Relaxed point defects in ZrN2Zn2O (P63mc)

Each is one defect in a periodic cell, named by the atoms that it adds and removes. Nearby atoms may have rearranged, and its site needn't be the most stable one. Unless it was free, the lattice is the bulk crystal's, which may come from another functional.

Zn in place of one N atom (N35O18Zn37Zr18, charge -1, atomic moments summing to 1.3 μB), loosely relaxed in r2SCAN:
108
Lattice="9.7971 0 0 4.8986 8.4846 0 0 0 15.8045" pbc="T T T"
Zr 0.034 0.034 0.046
Zr 3.297 0.024 0.019
Zr 6.562 0.023 0.015
Zr 1.659 2.848 0.044
Zr 8.206 2.848 0.046
Zr 4.928 2.855 0.005
Zr 3.299 5.677 0.004
Zr 6.559 5.677 0.004
Zr 9.829 5.679 0.019
N 3.289 1.895 0.969
N 6.537 1.895 0.962
N 9.812 1.893 1.038
N 4.912 4.722 0.976
N 8.172 4.728 0.965
N 11.45 4.727 0.968
N 6.549 7.54 0.964
N 9.811 7.549 0.976
N 13.075 7.541 0.961
Zn 3.306 1.909 2.943
Zn 6.524 1.916 2.931
Zn 8.163 4.737 2.936
Zn 11.469 4.737 2.943
Zn 6.549 7.528 2.934
Zn 13.087 7.523 2.929
Zn 4.921 4.727 2.956
Zn 9.823 7.557 2.953
Zn 9.826 1.903 3.097
O 1.741 0.901 3.599
O 8.094 0.903 3.583
O 9.816 3.887 3.601
O 8.188 6.614 3.646
O 4.92 0.95 3.653
O 3.293 3.787 3.653
O 6.543 3.787 3.657
O 4.917 6.601 3.657
O 11.449 6.615 3.652
Zn 1.896 0.742 5.548
Zn 7.825 0.735 5.503
Zn 4.897 0.934 5.589
Zn 3.273 3.774 5.584
Zn 6.544 3.774 5.59
Zn 9.763 4.075 5.557
Zn 4.909 6.611 5.591
Zn 8.215 6.622 5.581
Zn 11.419 6.598 5.587
Zn 9.77 1.855 5.966
N 3.346 1.877 6.525
N 6.479 1.884 6.535
N 4.903 4.717 6.525
N 11.466 4.794 6.532
N 13.033 7.487 6.545
N 8.131 4.83 6.558
N 6.615 7.452 6.56
N 9.82 7.556 6.556
Zr 11.413 2.811 7.845
Zr 4.871 2.803 7.939
Zr 8.118 2.833 7.905
Zr 6.518 5.638 7.919
Zr 13.035 5.629 7.937
Zr 4.885 8.423 7.923
Zr 9.768 5.637 7.978
Zr 8.142 8.451 7.981
Zr 11.406 8.457 7.981
N 1.62 0.94 8.873
N 4.897 0.931 8.925
N 8.175 0.945 8.866
N 3.245 3.749 8.881
N 6.507 3.757 8.898
N 9.793 3.753 8.873
N 4.884 6.569 8.904
N 8.165 6.594 8.945
N 11.424 6.594 8.929
Zn 1.618 0.936 10.834
Zn 8.164 0.941 10.828
Zn 3.244 3.756 10.842
Zn 9.785 3.758 10.833
Zn 4.891 0.938 10.88
Zn 6.517 3.761 10.853
Zn 4.884 6.589 10.858
Zn 8.148 6.588 10.898
Zn 11.422 6.592 10.884
O 3.249 1.877 11.571
O 6.535 1.876 11.571
O 9.791 1.88 11.566
O 4.88 4.7 11.564
O 8.155 4.694 11.575
O 11.416 4.7 11.571
O 6.512 7.541 11.577
O 9.79 7.537 11.583
O 13.058 7.547 11.572
Zn 3.26 1.887 13.488
Zn 6.546 1.888 13.488
Zn 9.8 1.884 13.485
Zn 4.899 4.71 13.478
Zn 8.168 4.701 13.491
Zn 11.431 4.703 13.488
Zn 6.527 7.547 13.492
Zn 9.8 7.541 13.494
Zn 13.074 7.549 13.488
N 1.626 0.941 14.441
N 4.898 0.937 14.423
N 8.171 0.941 14.441
N 3.261 3.763 14.425
N 6.531 3.764 14.423
N 9.797 3.757 14.441
N 4.898 6.592 14.422
N 8.165 6.594 14.424
N 11.429 6.593 14.423

Zn in place of one N atom (N35O18Zn37Zr18, charge -3), loosely relaxed in r2SCAN:
108
Lattice="9.7971 0 0 4.8986 8.4846 0 0 0 15.8045" pbc="T T T"
Zr 0.024 0.037 0.05
Zr 3.287 0.021 0.012
Zr 6.555 0.02 0.011
Zr 1.643 2.839 0.044
Zr 8.202 2.839 0.05
Zr 9.819 5.674 0.012
N 3.285 1.894 0.947
N 6.524 1.894 0.944
N 8.161 4.728 0.947
N 11.446 4.727 0.947
N 6.541 7.533 0.946
N 13.066 7.533 0.943
N 9.803 1.89 1.046
N 4.905 4.718 0.957
N 9.803 7.546 0.962
Zn 3.296 1.908 2.932
Zn 6.506 1.906 2.93
Zn 4.902 4.717 2.947
Zn 8.139 4.73 2.932
Zn 11.464 4.727 2.933
Zn 6.533 7.514 2.93
Zn 13.067 7.512 2.929
Zn 9.809 7.549 2.955
Zn 9.799 1.888 3.223
O 1.772 0.868 3.554
O 4.9 0.944 3.628
O 8.026 0.864 3.551
O 3.287 3.783 3.644
O 6.517 3.783 3.638
O 9.8 3.929 3.554
O 4.902 6.583 3.635
O 8.174 6.606 3.621
O 11.432 6.6 3.627
Zn 1.896 0.81 5.528
Zn 7.902 0.801 5.529
Zn 9.806 4.068 5.527
Zn 4.897 0.935 5.572
Zn 3.268 3.773 5.595
Zn 6.534 3.772 5.586
Zn 4.9 6.609 5.581
Zn 8.204 6.625 5.566
Zn 11.418 6.607 5.571
Zn 9.794 1.885 5.963
N 3.378 1.883 6.542
N 6.42 1.89 6.538
N 4.907 4.727 6.505
N 8.132 4.832 6.524
N 11.476 4.818 6.537
N 6.615 7.462 6.525
N 13.004 7.453 6.533
N 9.811 7.555 6.518
Zr 8.147 2.813 7.802
Zr 11.416 2.814 7.808
Zr 14.677 8.47 7.803
Zr 6.516 5.642 7.925
Zr 9.773 5.629 7.944
Zr 13.041 5.648 7.942
Zr 8.134 8.465 7.944
Zr 11.414 8.465 7.941
Zr 4.886 2.798 7.952
N 8.162 0.94 8.847
N 1.626 0.936 8.851
N 4.896 0.917 8.921
N 3.266 3.771 8.882
N 6.523 3.77 8.886
N 9.79 3.766 8.852
N 4.894 6.593 8.885
N 8.17 6.602 8.92
N 11.41 6.605 8.92
Zn 1.616 0.935 10.79
Zn 8.16 0.939 10.785
Zn 3.256 3.765 10.818
Zn 6.526 3.765 10.818
Zn 9.784 3.761 10.79
Zn 4.891 6.595 10.816
Zn 4.89 0.939 10.859
Zn 8.152 6.591 10.857
Zn 11.424 6.592 10.858
O 3.245 1.879 11.568
O 6.535 1.88 11.57
O 9.789 1.881 11.558
O 4.892 4.708 11.563
O 8.163 4.7 11.573
O 11.416 4.699 11.569
O 6.519 7.546 11.572
O 9.79 7.537 11.581
O 13.061 7.547 11.569
Zn 3.252 1.887 13.476
Zn 6.543 1.887 13.478
Zn 9.795 1.883 13.471
Zn 4.897 4.712 13.466
Zn 8.165 4.698 13.481
Zn 11.425 4.698 13.477
Zn 6.52 7.547 13.479
Zn 9.796 7.538 13.485
Zn 13.07 7.548 13.477
N 1.618 0.941 14.436
N 4.892 0.935 14.413
N 8.166 0.94 14.437
N 3.256 3.762 14.412
N 6.528 3.763 14.412
N 9.791 3.752 14.438
N 4.893 6.595 14.411
N 8.161 6.594 14.413
N 11.423 6.592 14.413
Zr 4.919 2.851 15.79
Zr 3.291 5.672 15.791
Zr 6.549 5.673 15.794

Zn in place of one N atom (N35O18Zn37Zr18, charge +2, atomic moments summing to 0.6 μB), loosely relaxed in r2SCAN:
108
Lattice="9.7971 0 0 4.8986 8.4846 0 0 0 15.8045" pbc="T T T"
Zr 3.3 0.03 0.001
Zr 6.565 0.029 0.006
N 3.281 1.9 0.961
N 6.553 1.899 0.967
N 9.815 1.9 0.951
N 4.915 4.727 0.956
N 8.179 4.727 0.953
N 11.449 4.726 0.954
N 6.545 7.555 0.955
N 9.812 7.553 0.964
N 13.083 7.557 0.965
Zn 3.339 1.934 2.909
Zn 6.57 1.95 2.91
Zn 9.892 1.969 2.865
Zn 4.938 4.739 2.911
Zn 8.179 4.772 2.899
Zn 11.501 4.782 2.901
Zn 13.137 7.549 2.907
Zn 6.564 7.555 2.901
Zn 9.834 7.575 2.916
O 3.3 3.804 3.642
O 9.84 3.845 3.632
O 1.684 0.973 3.652
O 4.959 0.97 3.668
O 8.259 0.999 3.724
O 6.573 3.808 3.654
O 4.945 6.621 3.657
O 8.2 6.642 3.666
O 11.477 6.66 3.669
Zn 7.565 0.581 5.457
Zn 1.959 0.683 5.531
Zn 3.271 3.775 5.549
Zn 9.74 4.141 5.532
Zn 4.842 0.92 5.588
Zn 9.644 1.771 5.583
Zn 6.518 3.777 5.561
Zn 4.899 6.58 5.566
Zn 8.197 6.607 5.584
Zn 11.376 6.55 5.586
N 3.269 1.878 6.513
N 6.495 1.879 6.515
N 4.89 4.705 6.536
N 11.427 4.722 6.523
N 13.036 7.496 6.529
N 8.128 4.781 6.567
N 6.573 7.47 6.569
N 9.805 7.547 6.584
Zr 1.657 2.835 7.91
Zr 4.869 2.804 7.916
Zr 8.069 2.852 7.933
Zr 6.511 5.636 7.91
Zr 13.033 5.634 7.917
Zr 4.876 8.377 7.945
Zr 9.755 5.638 8.017
Zr 8.138 8.441 8.023
Zr 11.385 8.447 8.036
N 1.579 0.95 8.838
N 8.19 0.954 8.824
N 9.78 3.711 8.836
N 4.88 0.948 8.924
N 3.218 3.733 8.869
N 6.504 3.737 8.884
N 4.866 6.574 8.889
N 8.137 6.577 8.943
N 11.428 6.57 8.928
Zn 1.604 0.934 10.846
Zn 8.163 0.941 10.833
Zn 9.776 3.747 10.845
Zn 4.881 0.934 10.914
Zn 3.239 3.754 10.871
Zn 6.512 3.755 10.879
Zn 4.877 6.588 10.882
Zn 8.14 6.583 10.927
Zn 11.414 6.586 10.918
O 3.236 1.873 11.542
O 6.532 1.87 11.542
O 9.783 1.875 11.535
O 4.876 4.698 11.534
O 8.151 4.687 11.546
O 11.405 4.691 11.541
O 6.504 7.542 11.547
O 13.052 7.548 11.542
O 9.781 7.532 11.569
Zn 3.266 1.883 13.471
Zn 6.54 1.882 13.472
Zn 9.799 1.886 13.463
Zn 4.899 4.712 13.468
Zn 8.171 4.712 13.474
Zn 11.429 4.713 13.47
Zn 6.534 7.548 13.474
Zn 9.802 7.545 13.492
Zn 13.065 7.55 13.471
N 1.633 0.942 14.407
N 4.9 0.943 14.412
N 8.165 0.941 14.412
N 3.267 3.767 14.404
N 6.53 3.767 14.405
N 9.799 3.767 14.406
N 4.897 6.596 14.404
N 8.164 6.597 14.408
N 11.434 6.596 14.41
Zr 0.037 0.03 15.792
Zr 1.673 2.861 15.788
Zr 4.933 2.856 15.799
Zr 8.199 2.861 15.792
Zr 3.3 5.685 15.795
Zr 6.565 5.685 15.794
Zr 9.832 5.686 15.802

Zn in place of one N atom (N35O18Zn37Zr18, charge +4, atomic moments summing to 0.6 μB), loosely relaxed in r2SCAN:
108
Lattice="9.7971 0 0 4.8986 8.4846 0 0 0 15.8045" pbc="T T T"
Zr 3.277 0.01 0.069
Zr 6.552 0.01 0.069
Zr 4.912 2.815 0.097
Zr 3.262 5.642 0.12
Zr 6.57 5.641 0.133
N 3.214 1.905 0.955
N 6.59 1.903 0.953
N 8.231 4.61 1.017
N 11.37 4.617 1.018
N 4.902 4.701 1.018
N 6.498 7.542 0.987
N 9.8 7.519 0.98
N 13.101 7.543 0.984
Zn 9.802 3.455 1.719
Zn 3.294 1.911 2.953
Zn 6.521 1.91 2.951
Zn 4.911 4.731 3.02
Zn 11.607 4.848 3.05
Zn 6.523 7.552 2.977
Zn 9.814 7.582 2.977
Zn 13.096 7.559 2.973
Zn 8.006 4.845 3.055
Zn 9.808 1.762 3.496
O 4.907 0.97 3.635
O 9.802 3.828 3.638
O 1.702 0.932 3.673
O 8.114 0.936 3.673
O 3.297 3.768 3.664
O 6.519 3.765 3.666
O 4.907 6.617 3.657
O 8.172 6.668 3.658
O 11.45 6.669 3.658
Zn 1.699 0.921 5.635
Zn 4.9 0.949 5.576
Zn 8.105 0.922 5.635
Zn 3.278 3.766 5.603
Zn 6.524 3.767 5.606
Zn 9.798 3.813 5.624
Zn 4.901 6.6 5.596
Zn 8.17 6.623 5.601
Zn 11.429 6.621 5.6
N 9.808 1.895 6.435
N 3.288 1.898 6.518
N 6.529 1.898 6.518
N 4.908 4.726 6.517
N 8.17 4.731 6.492
N 11.443 4.73 6.492
N 6.54 7.545 6.517
N 13.073 7.545 6.516
N 9.807 7.56 6.513
Zr 4.877 2.81 7.925
Zr 8.135 2.815 7.921
Zr 11.415 2.813 7.917
Zr 6.507 5.642 7.921
Zr 9.774 5.646 7.924
Zr 13.043 5.642 7.919
Zr 8.147 8.466 7.931
Zr 11.404 8.467 7.93
Zr 14.674 8.461 7.917
N 1.622 0.944 8.858
N 4.893 0.938 8.874
N 8.164 0.944 8.86
N 3.255 3.768 8.871
N 6.53 3.769 8.875
N 9.792 3.765 8.85
N 4.894 6.6 8.882
N 8.161 6.595 8.872
N 11.423 6.595 8.871
Zn 1.62 0.93 10.81
Zn 4.886 0.921 10.815
Zn 8.153 0.929 10.811
Zn 3.265 3.768 10.826
Zn 6.515 3.765 10.831
Zn 9.787 3.761 10.804
Zn 4.891 6.593 10.839
Zn 8.161 6.599 10.819
Zn 11.423 6.598 10.818
O 3.258 1.874 11.536
O 6.519 1.872 11.539
O 9.787 1.873 11.514
O 8.157 4.71 11.528
O 11.422 4.709 11.524
O 4.892 4.712 11.585
O 6.53 7.536 11.569
O 9.793 7.532 11.574
O 13.055 7.536 11.57
Zn 3.355 1.801 13.407
Zn 6.432 1.8 13.41
Zn 9.799 1.846 13.393
Zn 8.184 4.781 13.403
Zn 11.406 4.773 13.401
Zn 4.895 4.721 13.479
Zn 6.602 7.512 13.454
Zn 12.993 7.51 13.455
Zn 9.797 7.552 13.467
N 1.61 0.931 14.445
N 8.171 0.926 14.45
N 9.793 3.729 14.379
N 3.272 3.769 14.421
N 6.517 3.768 14.434
N 4.891 0.922 14.459
N 4.895 6.594 14.506
N 8.156 6.571 14.468
N 11.433 6.567 14.464
Zr 8.039 2.85 15.505
Zr 1.784 2.851 15.519
Zr 9.814 5.717 15.741
Zr 4.914 8.329 15.674

Zn in place of one N atom (N35O18Zn37Zr18, charge -2, atomic moments summing to 0.7 μB), loosely relaxed in r2SCAN:
108
Lattice="9.7971 0 0 4.8986 8.4846 0 0 0 15.8045" pbc="T T T"
Zr 3.301 0.026 0.019
Zr 6.566 0.024 0.022
Zr 4.934 2.856 0.004
Zr 3.304 5.679 0.004
Zr 9.834 5.68 0.019
Zr 0.04 0.04 0.06
Zr 1.66 2.847 0.053
Zr 8.216 2.848 0.059
N 3.298 1.898 0.959
N 6.542 1.897 0.966
N 4.917 4.723 0.973
N 8.172 4.734 0.956
N 11.458 4.733 0.96
N 6.555 7.536 0.956
N 9.814 7.55 0.974
N 13.079 7.543 0.965
N 9.817 1.895 1.055
Zn 3.329 1.912 2.938
Zn 6.552 1.916 2.944
Zn 8.157 4.742 2.934
Zn 11.482 4.747 2.94
Zn 6.555 7.518 2.933
Zn 13.1 7.542 2.944
Zn 4.926 4.729 2.959
Zn 9.827 7.558 2.961
Zn 9.853 1.913 3.197
O 1.798 0.874 3.56
O 8.094 0.901 3.609
O 4.94 0.953 3.646
O 3.304 3.791 3.647
O 9.819 3.94 3.565
O 8.194 6.614 3.643
O 11.461 6.624 3.645
O 6.543 3.79 3.656
O 4.923 6.598 3.656
Zn 7.809 0.732 5.536
Zn 1.864 0.78 5.526
Zn 9.776 4.046 5.531
Zn 4.893 0.93 5.584
Zn 3.273 3.771 5.585
Zn 6.548 3.77 5.597
Zn 4.908 6.619 5.596
Zn 8.201 6.616 5.58
Zn 11.414 6.598 5.583
Zn 9.74 1.847 5.983
N 3.356 1.869 6.526
N 4.899 4.717 6.523
N 11.46 4.802 6.53
N 9.813 7.551 6.545
N 6.46 1.885 6.55
N 8.126 4.822 6.553
N 6.607 7.454 6.555
N 13.023 7.476 6.553
Zr 11.385 2.796 7.775
Zr 4.865 2.795 7.948
Zr 8.114 2.815 7.917
Zr 6.508 5.633 7.927
Zr 13.027 5.626 7.943
Zr 4.87 8.433 7.921
Zr 9.757 5.623 7.953
Zr 11.392 8.449 7.994
Zr 8.122 8.451 7.951
N 1.614 0.937 8.86
N 4.883 0.921 8.929
N 8.147 0.928 8.897
N 3.226 3.739 8.865
N 6.484 3.763 8.913
N 9.787 3.752 8.864
N 4.873 6.555 8.913
N 8.162 6.594 8.935
N 11.409 6.587 8.932
Zn 1.622 0.94 10.81
Zn 8.159 0.938 10.846
Zn 3.243 3.757 10.814
Zn 9.79 3.761 10.814
Zn 4.887 0.938 10.876
Zn 6.513 3.763 10.856
Zn 4.883 6.587 10.856
Zn 8.15 6.59 10.879
Zn 11.421 6.59 10.878
O 3.247 1.879 11.572
O 6.529 1.878 11.584
O 9.795 1.883 11.57
O 4.874 4.699 11.571
O 8.158 4.696 11.577
O 11.417 4.698 11.573
O 6.514 7.545 11.577
O 9.789 7.537 11.586
O 13.056 7.541 11.585
Zn 3.262 1.891 13.486
Zn 6.55 1.891 13.494
Zn 9.806 1.886 13.487
Zn 4.898 4.711 13.478
Zn 8.173 4.701 13.49
Zn 11.436 4.702 13.487
Zn 9.804 7.543 13.494
Zn 6.528 7.55 13.49
Zn 13.079 7.55 13.495
N 1.629 0.943 14.445
N 4.902 0.938 14.424
N 8.176 0.943 14.448
N 3.265 3.764 14.425
N 6.535 3.766 14.423
N 9.802 3.757 14.446
N 4.901 6.595 14.422
N 8.17 6.596 14.42
N 11.433 6.595 14.424
Zr 6.561 5.678 15.801

Zn in place of one Zr atom (N36O18Zn37Zr17, charge -2), loosely relaxed in r2SCAN:
108
Lattice="9.7971 0 0 4.8986 8.4846 0 0 0 15.8045" pbc="T T T"
Zr 9.816 5.674 0.021
Zn 0.01 0.007 0.646
N 8.158 4.712 0.939
N 11.448 4.709 0.937
N 9.801 7.565 0.937
N 3.27 1.891 0.952
N 6.535 1.888 0.953
N 9.805 1.949 1.02
N 4.901 4.715 0.951
N 6.59 7.519 1.018
N 13.019 7.521 1.026
Zn 3.275 1.892 2.902
Zn 6.549 1.895 2.903
Zn 4.914 4.727 2.901
Zn 8.176 4.723 2.889
Zn 11.447 4.723 2.889
Zn 9.814 7.554 2.889
Zn 9.817 1.931 2.957
Zn 6.578 7.543 2.955
Zn 13.056 7.54 2.964
O 4.911 0.95 3.654
O 1.652 0.956 3.676
O 8.174 0.96 3.674
O 3.277 3.779 3.653
O 6.544 3.78 3.656
O 9.81 3.811 3.672
O 4.916 6.601 3.672
O 8.202 6.594 3.672
O 11.422 6.595 3.672
Zn 4.902 0.942 5.568
Zn 1.641 0.95 5.584
Zn 8.168 0.951 5.583
Zn 3.267 3.777 5.567
Zn 6.538 3.778 5.569
Zn 9.802 3.792 5.58
Zn 4.905 6.602 5.581
Zn 8.182 6.597 5.58
Zn 11.424 6.598 5.581
N 3.275 1.896 6.526
N 6.54 1.896 6.528
N 9.808 1.903 6.532
N 4.908 4.724 6.527
N 8.177 4.726 6.537
N 11.438 4.725 6.534
N 9.807 7.549 6.536
N 6.546 7.551 6.532
N 13.071 7.552 6.534
Zr 4.874 2.809 7.916
Zr 8.146 2.814 7.931
Zr 11.408 2.816 7.932
Zr 6.515 5.637 7.93
Zr 13.034 5.632 7.931
Zr 8.147 8.463 7.932
Zr 11.404 8.462 7.932
Zr 14.677 8.47 7.934
Zr 9.778 5.636 7.953
N 1.632 0.942 8.88
N 4.895 0.942 8.872
N 8.16 0.941 8.879
N 3.263 3.766 8.873
N 6.526 3.767 8.87
N 9.794 3.765 8.898
N 4.894 6.596 8.878
N 8.16 6.597 8.896
N 11.43 6.599 8.896
Zn 1.616 0.932 10.879
Zn 4.885 0.926 10.856
Zn 8.161 0.936 10.878
Zn 9.785 3.748 10.899
Zn 3.245 3.766 10.856
Zn 6.527 3.768 10.853
Zn 4.891 6.599 10.876
Zn 8.139 6.598 10.898
Zn 11.436 6.601 10.894
O 3.266 1.885 11.498
O 6.512 1.885 11.497
O 4.888 4.697 11.497
O 9.789 1.871 11.57
O 8.153 4.707 11.551
O 11.42 4.709 11.551
O 6.515 7.541 11.569
O 9.789 7.534 11.551
O 13.065 7.542 11.567
Zn 3.289 1.898 13.444
Zn 6.505 1.898 13.442
Zn 4.895 4.683 13.442
Zn 8.153 4.707 13.499
Zn 11.435 4.707 13.501
Zn 9.793 7.548 13.5
Zn 13.177 7.609 13.546
Zn 9.799 1.747 13.553
Zn 6.411 7.614 13.551
N 1.719 0.991 14.338
N 8.071 0.991 14.337
N 4.895 6.492 14.338
N 4.896 0.945 14.386
N 3.269 3.764 14.386
N 6.515 3.761 14.38
N 9.788 3.754 14.4
N 8.148 6.595 14.404
N 11.431 6.597 14.405
Zr 3.226 0.019 15.78
Zr 6.606 0.015 15.78
Zr 1.622 2.793 15.78
Zr 4.92 2.842 15.764
Zr 8.211 2.793 15.778
Zr 3.308 5.722 15.781
Zr 6.518 5.721 15.777

Zn in place of one Zr atom (N36O18Zn37Zr17, charge -1, atomic moments summing to 0.8 μB), loosely relaxed in r2SCAN:
108
Lattice="9.7971 0 0 4.8986 8.4846 0 0 0 15.8045" pbc="T T T"
Zr 3.232 0.004 0.014
Zr 6.607 0.007 0.002
Zr 1.618 2.801 0.012
Zr 4.927 2.847 0.002
Zr 9.814 5.672 0.025
Zn 14.692 8.482 0.67
N 8.155 4.709 0.936
N 11.447 4.712 0.94
N 9.804 7.561 0.941
N 3.272 1.89 0.961
N 6.537 1.884 0.963
N 9.805 1.938 1.013
N 4.899 4.72 0.962
N 6.582 7.525 1.017
N 13.01 7.514 1.035
Zn 3.278 1.894 2.926
Zn 6.548 1.892 2.928
Zn 4.911 4.728 2.927
Zn 8.17 4.718 2.9
Zn 11.443 4.722 2.905
Zn 9.809 7.55 2.906
Zn 9.818 1.928 2.966
Zn 6.575 7.543 2.971
Zn 13.051 7.539 2.988
O 4.911 0.946 3.649
O 3.274 3.782 3.649
O 1.651 0.956 3.669
O 8.177 0.959 3.668
O 6.542 3.779 3.651
O 9.805 3.808 3.664
O 4.915 6.605 3.668
O 8.198 6.59 3.664
O 11.417 6.593 3.668
Zn 4.903 0.943 5.57
Zn 1.641 0.95 5.584
Zn 8.169 0.951 5.585
Zn 3.267 3.778 5.569
Zn 6.539 3.778 5.572
Zn 9.802 3.792 5.58
Zn 4.906 6.603 5.584
Zn 8.182 6.596 5.58
Zn 11.424 6.598 5.584
N 3.276 1.896 6.519
N 6.541 1.896 6.522
N 9.809 1.902 6.525
N 4.908 4.725 6.52
N 8.177 4.726 6.532
N 11.439 4.725 6.528
N 6.546 7.551 6.526
N 9.807 7.55 6.528
N 13.072 7.552 6.528
Zr 4.874 2.81 7.907
Zr 8.147 2.811 7.922
Zr 11.409 2.815 7.923
Zr 6.511 5.639 7.922
Zr 9.78 5.639 7.943
Zr 13.037 5.633 7.924
Zr 8.147 8.465 7.923
Zr 11.404 8.463 7.924
Zr 14.678 8.469 7.928
N 1.632 0.942 8.879
N 4.895 0.943 8.867
N 8.16 0.939 8.879
N 3.264 3.767 8.868
N 6.527 3.767 8.862
N 9.795 3.766 8.89
N 4.894 6.597 8.878
N 8.16 6.597 8.888
N 11.432 6.599 8.891
Zn 4.887 0.927 10.841
Zn 3.247 3.768 10.842
Zn 6.53 3.77 10.835
Zn 1.616 0.933 10.867
Zn 8.161 0.937 10.868
Zn 9.787 3.753 10.879
Zn 4.892 6.598 10.868
Zn 8.144 6.597 10.877
Zn 11.435 6.601 10.879
O 3.267 1.886 11.506
O 6.512 1.889 11.503
O 4.892 4.694 11.504
O 9.79 1.876 11.57
O 8.155 4.708 11.554
O 11.422 4.71 11.556
O 6.52 7.54 11.57
O 9.79 7.536 11.555
O 13.064 7.542 11.568
Zn 3.305 1.909 13.435
Zn 6.508 1.904 13.433
Zn 4.902 4.687 13.434
Zn 9.801 1.765 13.532
Zn 8.154 4.709 13.489
Zn 11.434 4.711 13.493
Zn 9.796 7.547 13.492
Zn 6.428 7.607 13.531
Zn 13.173 7.605 13.53
N 1.724 0.994 14.325
N 8.069 0.987 14.33
N 4.89 6.493 14.333
N 4.889 0.951 14.381
N 3.269 3.756 14.384
N 6.508 3.754 14.387
N 9.788 3.751 14.406
N 8.144 6.598 14.408
N 11.428 6.597 14.416
Zr 8.205 2.794 15.793
Zr 3.308 5.724 15.803
Zr 6.519 5.717 15.792

Zr in place of one O atom (N36O17Zn36Zr19, charge +2), loosely relaxed in r2SCAN:
108
Lattice="9.7971 0 0 4.8986 8.4846 0 0 0 15.8045" pbc="T T T"
Zr 6.555 0.001 0.024
Zr 4.926 2.818 0.015
Zr 8.186 8.483 0.027
Zr 3.299 5.672 0.082
Zr 6.532 5.676 0.112
Zr 9.815 5.651 0.051
N 6.566 1.887 0.939
N 9.796 1.892 0.931
N 3.257 1.886 0.951
N 4.9 4.683 1.009
N 8.167 4.681 0.984
N 11.44 4.684 0.977
N 6.526 7.545 1.006
N 13.078 7.536 0.99
N 9.813 7.557 0.993
Zn 3.292 1.947 2.907
Zn 6.556 1.948 2.899
Zn 9.815 1.957 2.891
Zn 8.175 4.787 2.941
Zn 11.456 4.778 2.929
Zn 13.087 7.604 2.94
Zn 4.909 4.784 2.956
Zn 6.55 7.609 2.958
Zn 9.816 7.609 2.952
O 1.65 1.013 3.632
O 8.186 1.007 3.621
O 3.284 3.825 3.645
O 6.545 3.827 3.643
O 9.812 3.838 3.62
O 4.923 1.012 3.655
O 4.916 6.663 3.689
O 8.18 6.667 3.698
O 11.453 6.663 3.668
Zn 1.665 1.013 5.527
Zn 8.2 1.012 5.513
Zn 3.337 3.889 5.538
Zn 6.472 3.912 5.528
Zn 9.829 3.906 5.505
Zn 4.9 1.047 5.56
Zn 4.927 6.677 5.587
Zn 8.195 6.735 5.605
Zn 11.478 6.689 5.568
N 3.305 1.974 6.517
N 6.56 1.964 6.524
N 9.814 1.977 6.464
N 4.918 4.823 6.546
N 8.177 4.827 6.517
N 11.474 4.828 6.49
N 6.551 7.672 6.595
N 9.85 7.657 6.577
N 13.092 7.679 6.58
Zr 11.453 2.934 7.704
Zr 8.097 2.967 7.674
Zr 9.794 0.044 7.865
Zr 6.454 0.051 7.87
Zr 9.798 5.731 7.935
Zr 3.198 0.139 8.019
Zr 4.884 2.915 7.954
Zr 6.528 5.741 7.973
Zr 13.06 5.723 7.957
N 9.824 3.828 8.789
N 4.92 1.029 8.898
N 3.249 3.848 8.873
N 6.568 3.844 8.862
N 4.899 6.707 8.897
N 8.184 6.704 8.888
N 11.432 6.71 8.905
N 1.572 1.128 9.021
N 8.373 1.232 9.127
Zr 9.814 2.351 10.202
Zn 6.513 3.626 10.849
Zn 8.273 6.333 10.825
Zn 7.8 0.456 10.889
Zn 4.856 0.783 10.87
Zn 3.23 3.581 10.856
Zn 11.302 6.265 10.851
Zn 4.899 6.403 10.871
Zn 1.69 0.498 11.053
O 4.86 4.527 11.541
O 3.256 1.703 11.556
O 6.486 1.733 11.551
O 11.326 4.42 11.583
O 8.159 4.516 11.594
O 6.624 7.119 11.596
O 12.969 7.186 11.57
O 9.81 7.393 11.564
Zn 9.653 3.491 12.546
Zn 9.825 1.198 13.001
Zn 3.259 1.825 13.485
Zn 6.543 1.828 13.487
Zn 4.876 4.654 13.479
Zn 11.624 4.809 13.506
Zn 7.848 4.9 13.494
Zn 6.517 7.449 13.515
Zn 13.062 7.432 13.509
Zn 9.798 7.508 13.498
N 1.612 0.878 14.408
N 4.897 0.9 14.421
N 8.19 0.859 14.364
N 3.27 3.715 14.405
N 6.501 3.721 14.405
N 4.894 6.517 14.443
N 11.434 6.583 14.441
N 9.792 3.893 14.465
N 8.146 6.603 14.469
Zr 8.21 2.852 15.728
Zr 9.819 0.039 15.801
Zr 1.65 2.841 15.757
